Relaxed surfaces of CuMgO2 (C2/m)

Miller indices refer to the conventional cell with roughly a = 5.5 Å, b = 2.9 Å, c = 5.5 Å, beta = 116.0°. A slab's termination, or an adsorbate's site, needn't be the most stable one. Unless it was free, the lattice is the bulk crystal's, which may come from another functional.

A (10-1) slab (6 Cu, 6 Mg and 12 O atoms), relaxed in r2SCAN+rVV10:
24
Lattice="2.8445 0 0 0 5.5918 0 0 0 27.1144" pbc="T T F"
O 0 3.038 7.276
Cu 1.422 4.38 7.417
Mg 1.422 1.639 7.607
O 0 0.145 7.71
O 1.422 1.706 9.647
Mg 0 0.239 9.918
Cu 0 3.049 9.92
O 1.422 4.371 10.231
O 0 0.422 12.018
Cu 1.422 1.747 12.342
Mg 1.422 4.546 12.346
O 0 3.07 12.67
O 1.422 4.732 14.445
Cu 0 0.465 14.772
Mg 0 3.257 14.768
O 1.422 1.789 15.097
O 0 3.433 16.884
Mg 1.422 1.973 17.197
Cu 1.422 4.755 17.194
O 0 0.506 17.468
O 1.422 2.068 19.405
Mg 0 0.574 19.508
Cu 0 3.425 19.699
O 1.422 4.767 19.842
